Relaxed structures: Fm-3m Pt(100) on P63mc BeO(10-10)

3 cells of Pt(100) on 2 of BeO(10-10), with [011] along [1-210]; the film is strained by +4.6% and −3.4% in the plane and −1.3% along its normal. The learned potential PET-MAD placed the film on the substrate, for up to three pairs of terminations. DFT then relaxed up to 6 Å on each side of the interface, with the rest of the substrate held and the rest of the film rigid, and the same atoms of each slab alone.

The interface (Be28O28Pt18), relaxed in r2SCAN+rVV10:
74
Lattice="2.6887 0 0 0 8.7324 0 0 0 40.32" pbc="T T F"
O 2.688 2.743 6.946
O 2.688 7.109 6.946
Be 2.687 4.226 7.169
Be 2.687 8.592 7.169
O 1.342 0.538 7.646
Be 1.344 2.197 7.58
O 1.342 4.905 7.646
Be 1.344 6.563 7.58
O 1.343 2.722 9.239
O 1.343 7.088 9.239
Be 1.344 4.351 9.27
Be 1.344 8.717 9.27
O 0 0.537 9.997
Be 2.688 2.193 9.99
O 0 4.903 9.997
Be 2.688 6.559 9.99
Be 0 0 11.552
O 0 2.716 11.552
Be 0 4.366 11.552
O 0 7.082 11.552
O 1.344 0.533 12.328
Be 1.344 2.183 12.328
O 1.344 4.899 12.328
Be 1.344 6.549 12.328
Be 1.344 0 13.88
O 1.344 2.716 13.88
Be 1.344 4.366 13.88
O 1.344 7.082 13.88
O 0 0.533 14.656
Be 0 2.183 14.656
O 0 4.899 14.656
Be 0 6.549 14.656
Be 0 0 16.209
O 0 2.716 16.209
Be 0 4.366 16.209
O 0 7.082 16.209
O 1.344 0.533 16.985
Be 1.344 2.183 16.985
O 1.344 4.899 16.985
Be 1.344 6.549 16.985
O 1.344 2.717 18.526
Be 1.344 4.374 18.54
Be 1.344 8.727 18.538
O 1.344 7.082 18.551
O 2.688 0.525 19.304
Be 2.688 2.172 19.28
O 2.688 4.909 19.311
Be 2.688 6.549 19.328
O 2.688 2.74 20.822
Be 2.688 4.375 20.88
O 2.688 7.083 20.921
Be 2.688 8.731 20.893
O 1.343 0.62 21.539
Be 1.344 2.208 21.524
O 1.344 4.882 21.616
Be 1.344 6.489 21.668
Pt 1.344 3.724 23.539
Pt 1.345 0.841 23.672
Pt 1.341 6.967 23.999
Pt 2.687 2.575 25.591
Pt 2.685 5.336 25.606
Pt 2.686 8.542 25.857
Pt 1.341 4.098 27.62
Pt 1.341 6.956 27.616
Pt 1.341 1.28 27.683
Pt 2.685 2.672 29.562
Pt 2.685 5.582 29.562
Pt 2.685 8.493 29.562
Pt 1.342 1.217 31.496
Pt 1.342 4.127 31.496
Pt 1.342 7.038 31.496
Pt 2.688 2.674 33.385
Pt 2.688 5.585 33.385
Pt 2.688 8.495 33.385

The strained slab of Fm-3m Pt(100) alone (Pt18), relaxed in r2SCAN+rVV10:
18
Lattice="2.6887 0 0 0 8.7324 0 0 0 23.04" pbc="T T F"
Pt 1.33 1.169 6.74
Pt 1.33 4.082 6.739
Pt 1.33 6.993 6.74
Pt 2.674 2.626 8.635
Pt 2.675 5.537 8.636
Pt 2.675 8.447 8.637
Pt 1.329 1.17 10.56
Pt 1.329 4.08 10.56
Pt 1.33 6.991 10.56
Pt 2.674 2.624 12.484
Pt 2.674 5.535 12.484
Pt 2.674 8.446 12.484
Pt 1.33 1.169 14.418
Pt 1.33 4.08 14.418
Pt 1.33 6.991 14.418
Pt 2.676 2.626 16.307
Pt 2.676 5.537 16.307
Pt 2.676 8.448 16.307
